Relaxed structures from a DFT study of Mo at the (11-23)[1-100] symmetric tilt grain boundary in hcp Ru

They can include metastable forms and reference structures, such as a clean host or a free molecule. Learned potentials proposed many of the starting structures, and made any amorphous part.

A periodic cell (MoRu155), relaxed in r2SCAN with the first 21 atoms held:
156
Lattice="7.0255 -5.8839 0 7.0255 5.8839 0 0 0 26.038" pbc="T T T"
Ru 4.684 -3.165 0
Ru 9.367 -3.165 0
Ru 7.025 2.719 0
Ru 1.209 0.243 0.578
Ru 5.892 0.243 0.578
Ru 10.576 0.243 0.578
Ru 6.915 -2.147 1.208
Ru 4.573 3.737 1.208
Ru 9.257 3.737 1.208
Ru 6.079 -4.632 1.687
Ru 3.737 1.252 1.687
Ru 8.42 1.252 1.687
Ru 7.972 -4.632 24.351
Ru 5.631 1.252 24.351
Ru 10.314 1.252 24.351
Ru 7.135 -2.147 24.83
Ru 4.794 3.737 24.83
Ru 9.478 3.737 24.83
Ru 3.475 0.243 25.46
Ru 8.159 0.243 25.46
Ru 12.842 0.243 25.46
Ru 4.517 -1.293 2.033
Ru 9.2 -1.291 2.033
Ru 6.858 4.592 2.036
Ru 8.4 -3.757 2.558
Ru 6.057 2.125 2.557
Ru 10.742 2.126 2.558
Ru 2.166 -0.333 3.079
Ru 6.85 -0.332 3.078
Ru 11.534 -0.332 3.079
Ru 6.06 -2.787 3.594
Ru 3.718 3.096 3.595
Ru 8.402 3.096 3.596
Ru 6.859 -5.277 4.075
Ru 4.517 0.607 4.077
Ru 9.201 0.607 4.075
Ru 3.724 -1.878 4.541
Ru 8.407 -1.875 4.54
Ru 6.065 4.006 4.545
Ru 2.158 1.542 5.031
Ru 6.843 1.539 5.035
Ru 11.528 1.54 5.032
Ru 1.385 -0.931 5.526
Ru 6.064 -0.927 5.525
Ru 10.752 -0.93 5.527
Ru 6.851 -3.406 6.018
Ru 4.512 2.474 6.018
Ru 9.192 2.476 6.019
Ru 3.72 -0.004 6.501
Ru 8.407 0.003 6.503
Ru 13.088 -0.006 6.505
Ru 4.51 -2.482 7.001
Ru 9.191 -2.48 6.996
Ru 6.849 3.4 6.995
Ru 1.381 0.923 7.484
Ru 6.066 0.916 7.498
Ru 10.749 0.922 7.492
Ru 6.841 -1.551 7.982
Ru 2.157 -1.547 7.983
Ru 11.524 -1.548 7.984
Ru 6.056 -4.026 8.471
Ru 3.724 1.874 8.468
Ru 8.401 1.866 8.468
Ru 4.509 -0.613 8.944
Ru 9.192 -0.614 8.943
Ru 6.856 5.269 8.941
Ru 3.712 -3.105 9.421
Ru 8.405 -3.1 9.422
Ru 6.051 2.784 9.415
Ru 2.159 0.328 9.924
Ru 6.847 0.332 9.943
Ru 11.529 0.332 9.936
Mo 6.062 -2.139 10.482
Ru 10.739 -2.134 10.461
Ru 8.395 3.747 10.457
Ru 6.852 -4.618 10.997
Ru 4.511 1.282 10.983
Ru 9.201 1.281 10.992
Ru 8.425 -1.259 11.34
Ru 3.69 -1.235 11.348
Ru 6.063 4.622 11.335
Ru 4.561 -3.739 11.824
Ru 9.25 -3.745 11.808
Ru 6.91 2.149 11.813
Ru 1.23 -0.269 12.421
Ru 10.594 -0.272 12.431
Ru 5.886 -0.236 12.446
Ru 7.043 -2.724 13.048
Ru 9.35 3.141 13.017
Ru 4.684 3.153 13.023
Ru 3.471 -0.255 13.628
Ru 8.154 -0.251 13.605
Ru 12.853 -0.241 13.593
Ru 4.802 -3.731 14.235
Ru 9.478 -3.74 14.228
Ru 7.133 2.146 14.232
Ru 10.317 -1.254 14.708
Ru 5.638 -1.248 14.714
Ru 7.977 4.632 14.709
Ru 7.193 -4.592 15.06
Ru 4.852 1.291 15.061
Ru 9.536 1.287 15.055
Ru 3.31 -2.129 15.582
Ru 8 -2.126 15.59
Ru 5.654 3.757 15.585
Ru 2.516 0.331 16.11
Ru 7.203 0.334 16.108
Ru 11.886 0.332 16.102
Ru 5.649 -3.095 16.622
Ru 10.332 -3.096 16.618
Ru 7.991 2.788 16.616
Ru 4.849 -0.607 17.103
Ru 9.535 -0.608 17.101
Ru 7.192 5.275 17.103
Ru 7.985 -4.01 17.568
Ru 5.644 1.874 17.565
Ru 10.328 1.873 17.566
Ru 2.522 -1.543 18.057
Ru 7.206 -1.544 18.058
Ru 11.889 -1.543 18.056
Ru 3.297 0.926 18.553
Ru 7.981 0.926 18.552
Ru 12.664 0.926 18.551
Ru 4.855 -2.479 19.043
Ru 9.54 -2.479 19.043
Ru 7.197 3.405 19.041
Ru 0.963 0 19.532
Ru 5.646 0.001 19.532
Ru 10.33 0.001 19.532
Ru 7.197 -3.405 20.022
Ru 4.855 2.48 20.022
Ru 9.539 2.479 20.022
Ru 3.297 -0.926 20.512
Ru 7.981 -0.926 20.512
Ru 12.665 -0.927 20.512
Ru 2.522 1.543 21.008
Ru 7.206 1.543 21.007
Ru 11.89 1.543 21.007
Ru 5.644 -1.872 21.5
Ru 10.327 -1.873 21.5
Ru 7.985 4.011 21.5
Ru 7.192 -5.275 21.961
Ru 4.85 0.609 21.961
Ru 9.534 0.609 21.961
Ru 7.991 -2.785 22.444
Ru 5.649 3.099 22.444
Ru 10.333 3.099 22.444
Ru 2.519 -0.332 22.959
Ru 7.203 -0.331 22.959
Ru 11.886 -0.331 22.959
Ru 5.651 -3.757 23.48
Ru 3.31 2.127 23.481
Ru 7.994 2.127 23.481
Ru 4.851 -1.292 24.009
Ru 9.535 -1.292 24.009
Ru 7.193 4.592 24.009

A periodic cell (MoRu155), relaxed in r2SCAN with the first 21 atoms held:
156
Lattice="7.0255 -5.8839 0 7.0255 5.8839 0 0 0 26.038" pbc="T T T"
Ru 4.684 -3.165 0
Ru 9.367 -3.165 0
Ru 7.025 2.719 0
Ru 1.209 0.243 0.578
Ru 5.892 0.243 0.578
Ru 10.576 0.243 0.578
Ru 6.915 -2.147 1.208
Ru 4.573 3.737 1.208
Ru 9.257 3.737 1.208
Ru 6.079 -4.632 1.687
Ru 3.737 1.252 1.687
Ru 8.42 1.252 1.687
Ru 7.972 -4.632 24.351
Ru 5.631 1.252 24.351
Ru 10.314 1.252 24.351
Ru 7.135 -2.147 24.83
Ru 4.794 3.737 24.83
Ru 9.478 3.737 24.83
Ru 3.475 0.243 25.46
Ru 8.159 0.243 25.46
Ru 12.842 0.243 25.46
Ru 4.517 -1.293 2.033
Ru 9.201 -1.292 2.031
Ru 6.858 4.593 2.033
Ru 8.399 -3.757 2.557
Ru 6.057 2.126 2.558
Ru 10.742 2.126 2.559
Ru 2.166 -0.332 3.078
Ru 6.849 -0.331 3.08
Ru 11.534 -0.332 3.077
Ru 6.061 -2.787 3.596
Ru 3.717 3.099 3.595
Ru 8.402 3.096 3.599
Ru 6.859 -5.279 4.078
Ru 4.514 0.609 4.077
Ru 9.199 0.608 4.08
Ru 3.724 -1.878 4.539
Ru 8.403 -1.876 4.537
Ru 6.065 4.006 4.54
Ru 2.16 1.541 5.032
Ru 6.847 1.538 5.031
Ru 11.527 1.539 5.033
Ru 1.386 -0.933 5.524
Ru 6.069 -0.929 5.521
Ru 10.757 -0.926 5.525
Ru 6.852 -3.406 6.023
Ru 4.509 2.48 6.019
Ru 9.191 2.475 6.017
Ru 3.719 0.001 6.509
Ru 8.403 -0.007 6.519
Ru 13.086 -0.002 6.51
Ru 4.508 -2.479 6.998
Ru 9.197 -2.483 6.997
Ru 6.849 3.402 7
Ru 1.376 0.914 7.482
Ru 6.071 0.928 7.482
Ru 10.747 0.923 7.481
Ru 6.837 -1.55 7.984
Ru 2.158 -1.547 7.987
Ru 11.518 -1.548 7.988
Ru 6.053 -4.025 8.472
Ru 3.732 1.867 8.485
Ru 8.397 1.877 8.472
Ru 4.514 -0.613 8.943
Ru 9.199 -0.598 8.948
Ru 6.856 5.271 8.944
Ru 3.714 -3.1 9.422
Mo 8.393 -3.103 9.431
Ru 6.051 2.783 9.428
Ru 2.162 0.31 9.931
Ru 6.846 0.323 9.932
Ru 11.529 0.324 9.939
Ru 6.044 -2.126 10.473
Ru 10.742 -2.136 10.469
Ru 8.39 3.743 10.466
Ru 6.84 -4.607 11.001
Ru 4.506 1.28 10.996
Ru 9.199 1.287 10.983
Ru 3.716 -1.258 11.345
Ru 8.392 -1.244 11.348
Ru 6.073 4.624 11.342
Ru 4.56 -3.739 11.812
Ru 9.246 -3.746 11.822
Ru 6.913 2.136 11.815
Ru 1.215 -0.26 12.424
Ru 5.906 -0.27 12.418
Ru 10.573 -0.251 12.439
Ru 7.022 -2.749 13.018
Ru 9.362 3.147 13.024
Ru 4.685 3.152 13.03
Ru 8.144 -0.256 13.636
Ru 12.836 -0.254 13.612
Ru 3.475 -0.246 13.609
Ru 4.793 -3.738 14.229
Ru 9.489 -3.728 14.244
Ru 7.131 2.148 14.231
Ru 5.64 -1.25 14.704
Ru 10.323 -1.246 14.71
Ru 7.979 4.634 14.704
Ru 7.196 -4.595 15.053
Ru 4.849 1.293 15.062
Ru 9.535 1.292 15.057
Ru 3.312 -2.126 15.582
Ru 7.994 -2.128 15.587
Ru 5.653 3.758 15.586
Ru 2.518 0.331 16.105
Ru 7.204 0.33 16.106
Ru 11.887 0.332 16.107
Ru 5.65 -3.095 16.615
Ru 10.333 -3.096 16.621
Ru 7.991 2.788 16.617
Ru 4.851 -0.608 17.1
Ru 9.534 -0.606 17.103
Ru 7.193 5.277 17.101
Ru 7.985 -4.011 17.565
Ru 5.644 1.873 17.565
Ru 10.327 1.874 17.562
Ru 2.523 -1.543 18.056
Ru 7.206 -1.542 18.057
Ru 11.89 -1.542 18.057
Ru 3.297 0.926 18.552
Ru 7.981 0.928 18.553
Ru 12.665 0.928 18.552
Ru 4.856 -2.479 19.04
Ru 9.54 -2.479 19.043
Ru 7.198 3.405 19.041
Ru 0.963 0.001 19.532
Ru 5.646 0.001 19.532
Ru 10.331 0.001 19.532
Ru 7.197 -3.405 20.021
Ru 4.855 2.479 20.021
Ru 9.54 2.48 20.021
Ru 3.297 -0.927 20.511
Ru 7.981 -0.926 20.512
Ru 12.665 -0.926 20.512
Ru 2.523 1.543 21.007
Ru 7.206 1.543 21.007
Ru 11.89 1.543 21.007
Ru 5.644 -1.873 21.499
Ru 10.327 -1.872 21.5
Ru 7.986 4.011 21.499
Ru 7.192 -5.275 21.96
Ru 4.85 0.609 21.961
Ru 9.534 0.609 21.961
Ru 7.991 -2.784 22.444
Ru 5.649 3.099 22.444
Ru 10.333 3.099 22.444
Ru 2.519 -0.331 22.959
Ru 7.203 -0.331 22.959
Ru 11.887 -0.331 22.959
Ru 5.652 -3.757 23.48
Ru 3.31 2.127 23.48
Ru 7.994 2.128 23.48
Ru 4.851 -1.292 24.008
Ru 9.535 -1.292 24.009
Ru 7.193 4.592 24.008

A slab (MoRu155, net moment 1.5 μB), relaxed in r2SCAN with the first 21 atoms held:
156
Lattice="7.0255 -5.8839 0 7.0255 5.8839 0 0 0 37.92" pbc="T T F"
Ru 7.97 -4.627 17.519
Ru 5.629 1.257 17.519
Ru 10.313 1.257 17.519
Ru 7.13 -2.144 17.993
Ru 4.789 3.74 17.993
Ru 9.473 3.74 17.993
Ru 3.472 0.247 18.628
Ru 8.156 0.247 18.628
Ru 12.84 0.247 18.628
Ru 4.683 -3.158 19.201
Ru 9.366 -3.158 19.201
Ru 7.024 2.726 19.201
Ru 1.205 0.25 19.782
Ru 5.889 0.25 19.782
Ru 10.573 0.25 19.782
Ru 6.915 -2.14 20.409
Ru 4.573 3.744 20.409
Ru 9.257 3.744 20.409
Ru 6.074 -4.626 20.891
Ru 3.732 1.258 20.891
Ru 8.415 1.258 20.891
Ru 7.197 -2.757 6.491
Ru 4.855 3.127 6.491
Ru 9.539 3.127 6.491
Ru 3.278 -0.302 6.943
Ru 7.962 -0.302 6.943
Ru 12.645 -0.302 6.943
Ru 4.871 -3.678 7.36
Ru 9.554 -3.678 7.36
Ru 7.213 2.206 7.36
Ru 5.604 -1.213 7.781
Ru 10.288 -1.213 7.781
Ru 7.946 4.671 7.781
Ru 7.219 -4.616 8.257
Ru 4.878 1.268 8.257
Ru 9.561 1.268 8.257
Ru 3.307 -2.156 8.791
Ru 7.99 -2.156 8.791
Ru 5.649 3.727 8.791
Ru 2.5 0.327 9.254
Ru 7.184 0.327 9.254
Ru 11.867 0.327 9.254
Ru 5.635 -3.075 9.743
Ru 10.319 -3.075 9.743
Ru 7.977 2.809 9.743
Ru 4.867 -0.603 10.242
Ru 9.55 -0.603 10.242
Ru 7.209 5.281 10.242
Ru 7.973 -4.014 10.745
Ru 5.631 1.87 10.745
Ru 10.315 1.87 10.745
Ru 2.511 -1.544 11.229
Ru 7.194 -1.544 11.229
Ru 11.878 -1.544 11.229
Ru 3.299 0.928 11.701
Ru 7.982 0.928 11.701
Ru 12.666 0.928 11.702
Ru 4.856 -2.476 12.199
Ru 9.539 -2.476 12.199
Ru 7.197 3.408 12.199
Ru 0.956 0.012 12.697
Ru 5.64 0.013 12.697
Ru 10.324 0.012 12.697
Ru 7.192 -3.4 13.188
Ru 4.85 2.484 13.188
Ru 9.534 2.484 13.188
Ru 3.294 -0.925 13.672
Ru 7.977 -0.926 13.672
Ru 12.661 -0.925 13.672
Ru 2.52 1.545 14.162
Ru 7.204 1.545 14.162
Ru 11.887 1.545 14.162
Ru 5.639 -1.873 14.659
Ru 10.322 -1.873 14.659
Ru 7.981 4.011 14.659
Ru 7.189 -5.273 15.127
Ru 4.847 0.611 15.127
Ru 9.531 0.611 15.127
Ru 7.988 -2.779 15.607
Ru 5.646 3.105 15.607
Ru 10.33 3.105 15.607
Ru 2.513 -0.327 16.122
Ru 7.196 -0.326 16.123
Ru 11.88 -0.327 16.122
Ru 5.647 -3.752 16.642
Ru 3.305 2.131 16.642
Ru 7.989 2.132 16.642
Ru 4.848 -1.285 17.171
Ru 9.532 -1.286 17.17
Ru 7.19 4.598 17.171
Ru 4.514 -1.284 21.235
Ru 9.198 -1.283 21.233
Ru 6.856 4.601 21.237
Ru 8.396 -3.75 21.765
Ru 6.054 2.134 21.764
Ru 10.739 2.134 21.766
Ru 2.165 -0.324 22.283
Ru 6.848 -0.323 22.284
Ru 11.534 -0.323 22.282
Ru 6.061 -2.778 22.799
Ru 3.718 3.107 22.797
Ru 8.403 3.104 22.803
Ru 6.857 -5.276 23.285
Ru 4.513 0.611 23.283
Ru 9.198 0.612 23.286
Ru 3.724 -1.87 23.747
Ru 8.402 -1.867 23.743
Ru 6.066 4.013 23.748
Ru 6.847 1.548 24.238
Ru 11.527 1.547 24.241
Ru 2.16 1.552 24.238
Ru 1.386 -0.921 24.73
Ru 6.069 -0.919 24.723
Ru 10.756 -0.917 24.729
Ru 6.854 -3.392 25.225
Ru 4.51 2.493 25.219
Ru 9.192 2.489 25.219
Ru 3.725 0.009 25.717
Ru 8.408 0.002 25.729
Ru 13.091 0.007 25.721
Ru 4.511 -2.476 26.213
Ru 9.199 -2.471 26.209
Ru 6.854 3.407 26.214
Ru 1.373 0.925 26.685
Ru 6.072 0.938 26.685
Ru 10.746 0.932 26.685
Ru 2.163 -1.533 27.179
Ru 6.84 -1.531 27.178
Ru 11.522 -1.537 27.179
Ru 6.075 -4.013 27.674
Ru 3.745 1.877 27.683
Ru 8.416 1.883 27.674
Ru 4.507 -0.596 28.174
Ru 9.191 -0.589 28.186
Ru 6.847 5.289 28.177
Ru 3.719 -3.071 28.664
Mo 8.404 -3.076 28.694
Ru 6.054 2.806 28.663
Ru 2.183 0.314 29.125
Ru 6.867 0.318 29.127
Ru 11.551 0.322 29.13
Ru 6.073 -2.124 29.669
Ru 10.797 -2.143 29.669
Ru 8.43 3.737 29.674
Ru 4.478 1.261 30.137
Ru 9.168 1.272 30.134
Ru 6.811 -4.631 30.157
Ru 3.74 -1.201 30.569
Ru 8.415 -1.176 30.595
Ru 6.088 4.683 30.568
Ru 4.486 -3.707 30.983
Ru 9.17 -3.698 30.982
Ru 6.83 2.175 30.978
Ru 1.396 -0.276 31.43
Ru 6.074 -0.275 31.436
Ru 10.764 -0.275 31.434

A slab (MoRu155, net moment 1.2 μB), relaxed in r2SCAN with the first 21 atoms held:
156
Lattice="7.0255 -5.8839 0 7.0255 5.8839 0 0 0 37.92" pbc="T T F"
Ru 7.97 -4.627 17.519
Ru 5.629 1.257 17.519
Ru 10.313 1.257 17.519
Ru 7.13 -2.144 17.993
Ru 4.789 3.74 17.993
Ru 9.473 3.74 17.993
Ru 3.472 0.247 18.628
Ru 8.156 0.247 18.628
Ru 12.84 0.247 18.628
Ru 4.683 -3.158 19.201
Ru 9.366 -3.158 19.201
Ru 7.024 2.726 19.201
Ru 1.205 0.25 19.782
Ru 5.889 0.25 19.782
Ru 10.573 0.25 19.782
Ru 6.915 -2.14 20.409
Ru 4.573 3.744 20.409
Ru 9.257 3.744 20.409
Ru 6.074 -4.626 20.891
Ru 3.732 1.258 20.891
Ru 8.415 1.258 20.891
Ru 7.208 -2.699 6.469
Ru 4.863 3.13 6.492
Ru 9.537 3.118 6.491
Ru 3.289 -0.327 6.911
Ru 7.994 -0.309 6.911
Ru 12.651 -0.313 6.945
Ru 4.868 -3.671 7.351
Ru 9.568 -3.671 7.37
Ru 7.209 2.189 7.363
Mo 5.591 -1.219 7.728
Ru 10.295 -1.215 7.785
Ru 7.94 4.659 7.776
Ru 7.218 -4.607 8.236
Ru 4.86 1.289 8.268
Ru 9.559 1.275 8.27
Ru 3.291 -2.157 8.79
Ru 7.993 -2.163 8.797
Ru 5.656 3.732 8.797
Ru 2.51 0.322 9.237
Ru 7.195 0.324 9.248
Ru 11.867 0.323 9.258
Ru 5.645 -3.088 9.739
Ru 10.315 -3.075 9.748
Ru 7.972 2.813 9.749
Ru 4.87 -0.611 10.232
Ru 9.548 -0.599 10.243
Ru 7.21 5.281 10.237
Ru 7.973 -4.01 10.738
Ru 5.635 1.861 10.741
Ru 10.317 1.873 10.748
Ru 2.512 -1.54 11.23
Ru 7.19 -1.544 11.226
Ru 11.88 -1.547 11.23
Ru 3.294 0.935 11.706
Ru 7.98 0.927 11.707
Ru 12.667 0.92 11.709
Ru 4.859 -2.476 12.194
Ru 9.539 -2.478 12.199
Ru 7.196 3.408 12.198
Ru 0.958 0.011 12.696
Ru 5.641 0.015 12.699
Ru 10.323 0.009 12.698
Ru 7.192 -3.402 13.186
Ru 4.851 2.482 13.184
Ru 9.536 2.486 13.188
Ru 3.296 -0.924 13.672
Ru 7.977 -0.926 13.672
Ru 12.661 -0.925 13.667
Ru 2.52 1.545 14.164
Ru 7.203 1.544 14.161
Ru 11.886 1.546 14.166
Ru 5.639 -1.874 14.659
Ru 10.322 -1.873 14.659
Ru 7.98 4.01 14.658
Ru 7.188 -5.271 15.127
Ru 4.847 0.611 15.129
Ru 9.53 0.611 15.128
Ru 7.988 -2.779 15.606
Ru 5.647 3.103 15.607
Ru 10.328 3.105 15.605
Ru 2.513 -0.326 16.122
Ru 7.196 -0.327 16.122
Ru 11.881 -0.326 16.121
Ru 5.648 -3.752 16.642
Ru 3.306 2.131 16.642
Ru 7.989 2.132 16.642
Ru 4.848 -1.285 17.17
Ru 9.532 -1.285 17.17
Ru 7.189 4.598 17.17
Ru 4.514 -1.284 21.236
Ru 9.197 -1.284 21.236
Ru 6.855 4.6 21.236
Ru 8.397 -3.751 21.764
Ru 6.054 2.133 21.764
Ru 10.738 2.133 21.764
Ru 2.165 -0.325 22.285
Ru 6.849 -0.325 22.285
Ru 11.533 -0.325 22.285
Ru 6.061 -2.779 22.797
Ru 3.719 3.105 22.797
Ru 8.402 3.105 22.797
Ru 6.857 -5.274 23.284
Ru 4.515 0.61 23.284
Ru 9.198 0.61 23.284
Ru 3.724 -1.869 23.748
Ru 8.408 -1.869 23.748
Ru 6.066 4.015 23.748
Ru 2.16 1.55 24.238
Ru 6.844 1.55 24.238
Ru 11.527 1.55 24.238
Ru 1.385 -0.917 24.731
Ru 6.068 -0.917 24.731
Ru 10.752 -0.917 24.731
Ru 6.853 -3.392 25.218
Ru 4.511 2.492 25.218
Ru 9.194 2.492 25.218
Ru 3.724 0.007 25.717
Ru 8.407 0.007 25.717
Ru 13.091 0.007 25.717
Ru 4.51 -2.477 26.213
Ru 9.194 -2.477 26.213
Ru 6.852 3.407 26.213
Ru 1.381 0.932 26.687
Ru 6.065 0.932 26.687
Ru 10.748 0.932 26.687
Ru 2.16 -1.534 27.176
Ru 6.843 -1.534 27.176
Ru 11.527 -1.534 27.176
Ru 6.079 -4.006 27.674
Ru 3.737 1.878 27.674
Ru 8.421 1.878 27.674
Ru 4.506 -0.597 28.173
Ru 9.189 -0.596 28.173
Ru 6.848 5.287 28.173
Ru 3.713 -3.075 28.661
Ru 8.397 -3.075 28.661
Ru 6.055 2.809 28.661
Ru 2.178 0.325 29.123
Ru 6.861 0.325 29.123
Ru 11.545 0.325 29.123
Ru 6.091 -2.137 29.664
Ru 10.775 -2.137 29.664
Ru 8.433 3.747 29.664
Ru 6.817 -4.616 30.136
Ru 4.475 1.268 30.136
Ru 9.159 1.268 30.136
Ru 3.74 -1.195 30.556
Ru 8.424 -1.195 30.556
Ru 6.082 4.689 30.556
Ru 4.489 -3.706 30.973
Ru 9.173 -3.706 30.973
Ru 6.831 2.178 30.973
Ru 1.385 -0.274 31.426
Ru 6.068 -0.274 31.426
Ru 10.752 -0.274 31.426

A slab (MoRu155, net moment 0.9 μB), relaxed in r2SCAN with the first 21 atoms held:
156
Lattice="7.0255 -5.8839 0 7.0255 5.8839 0 0 0 37.92" pbc="T T F"
Ru 7.97 -4.627 17.519
Ru 5.629 1.257 17.519
Ru 10.313 1.257 17.519
Ru 7.13 -2.144 17.993
Ru 4.789 3.74 17.993
Ru 9.473 3.74 17.993
Ru 3.472 0.247 18.628
Ru 8.156 0.247 18.628
Ru 12.84 0.247 18.628
Ru 4.683 -3.158 19.201
Ru 9.366 -3.158 19.201
Ru 7.024 2.726 19.201
Ru 1.205 0.25 19.782
Ru 5.889 0.25 19.782
Ru 10.573 0.25 19.782
Ru 6.915 -2.14 20.409
Ru 4.573 3.744 20.409
Ru 9.257 3.744 20.409
Ru 6.074 -4.626 20.891
Ru 3.732 1.258 20.891
Ru 8.415 1.258 20.891
Ru 7.197 -2.757 6.491
Ru 4.855 3.127 6.491
Ru 9.539 3.127 6.491
Ru 3.278 -0.302 6.943
Ru 7.962 -0.302 6.943
Ru 12.645 -0.302 6.943
Ru 4.871 -3.678 7.36
Ru 9.554 -3.678 7.36
Ru 7.213 2.206 7.36
Ru 5.604 -1.213 7.781
Ru 10.288 -1.213 7.781
Ru 7.946 4.671 7.781
Ru 7.22 -4.616 8.257
Ru 4.878 1.268 8.257
Ru 9.561 1.268 8.257
Ru 3.307 -2.157 8.791
Ru 7.99 -2.157 8.791
Ru 5.649 3.727 8.791
Ru 2.5 0.327 9.254
Ru 7.184 0.327 9.254
Ru 11.867 0.327 9.254
Ru 5.635 -3.075 9.743
Ru 10.319 -3.075 9.743
Ru 7.977 2.809 9.743
Ru 4.867 -0.603 10.242
Ru 9.55 -0.603 10.242
Ru 7.208 5.281 10.242
Ru 7.973 -4.014 10.745
Ru 5.631 1.87 10.745
Ru 10.315 1.87 10.745
Ru 2.511 -1.544 11.229
Ru 7.194 -1.544 11.229
Ru 11.878 -1.544 11.229
Ru 3.299 0.928 11.701
Ru 7.982 0.928 11.701
Ru 12.666 0.928 11.701
Ru 4.856 -2.476 12.199
Ru 9.539 -2.476 12.199
Ru 7.197 3.408 12.199
Ru 0.956 0.012 12.697
Ru 5.64 0.012 12.697
Ru 10.323 0.012 12.697
Ru 7.192 -3.4 13.188
Ru 4.85 2.484 13.188
Ru 9.534 2.484 13.188
Ru 3.294 -0.926 13.672
Ru 7.978 -0.926 13.672
Ru 12.661 -0.926 13.672
Ru 2.52 1.545 14.162
Ru 7.204 1.545 14.162
Ru 11.887 1.545 14.162
Ru 5.639 -1.873 14.659
Ru 10.322 -1.873 14.659
Ru 7.981 4.011 14.659
Ru 7.189 -5.273 15.127
Ru 4.847 0.611 15.127
Ru 9.531 0.611 15.127
Ru 7.988 -2.779 15.607
Ru 5.646 3.104 15.607
Ru 10.33 3.105 15.607
Ru 2.513 -0.327 16.122
Ru 7.196 -0.327 16.122
Ru 11.88 -0.327 16.122
Ru 5.647 -3.752 16.642
Ru 3.306 2.131 16.642
Ru 7.989 2.131 16.642
Ru 4.848 -1.286 17.17
Ru 9.532 -1.286 17.17
Ru 7.19 4.598 17.17
Ru 4.514 -1.284 21.236
Ru 9.199 -1.285 21.235
Ru 6.856 4.6 21.236
Ru 8.396 -3.75 21.763
Ru 6.054 2.132 21.764
Ru 10.737 2.133 21.765
Ru 2.165 -0.324 22.285
Ru 6.848 -0.325 22.286
Ru 11.533 -0.325 22.285
Ru 6.059 -2.777 22.796
Ru 3.718 3.107 22.797
Ru 8.402 3.106 22.795
Ru 6.857 -5.273 23.284
Ru 4.515 0.609 23.285
Ru 9.198 0.61 23.288
Ru 8.407 -1.869 23.75
Ru 6.067 4.016 23.749
Ru 3.723 -1.87 23.75
Ru 6.844 1.549 24.237
Ru 11.528 1.548 24.238
Ru 2.165 1.55 24.235
Ru 1.384 -0.916 24.732
Ru 6.068 -0.92 24.733
Ru 10.75 -0.92 24.732
Ru 6.848 -3.391 25.216
Ru 4.509 2.49 25.213
Ru 9.193 2.486 25.217
Ru 3.721 0.009 25.721
Ru 8.409 0.005 25.718
Ru 13.092 0.008 25.718
Ru 4.51 -2.477 26.218
Ru 9.194 -2.48 26.222
Ru 6.851 3.407 26.214
Ru 1.375 0.938 26.683
Ru 6.064 0.929 26.69
Ru 10.748 0.93 26.689
Ru 2.165 -1.543 27.175
Ru 6.847 -1.537 27.171
Ru 11.52 -1.532 27.174
Ru 6.085 -4.008 27.68
Ru 3.743 1.879 27.684
Ru 8.416 1.878 27.678
Ru 4.511 -0.605 28.178
Ru 9.192 -0.592 28.172
Ru 6.84 5.283 28.183
Ru 3.712 -3.069 28.662
Ru 8.393 -3.064 28.67
Ru 6.057 2.803 28.67
Mo 2.177 0.321 29.136
Ru 6.861 0.32 29.123
Ru 11.545 0.325 29.126
Ru 6.088 -2.144 29.672
Ru 10.77 -2.138 29.664
Ru 8.42 3.74 29.678
Ru 9.166 1.264 30.144
Ru 6.812 -4.63 30.155
Ru 4.474 1.28 30.163
Ru 3.738 -1.208 30.581
Ru 8.42 -1.19 30.561
Ru 6.082 4.677 30.558
Ru 4.477 -3.715 30.972
Ru 9.182 -3.708 30.993
Ru 6.843 2.149 30.985
Ru 1.4 -0.262 31.43
Ru 6.077 -0.274 31.43
Ru 10.751 -0.28 31.428
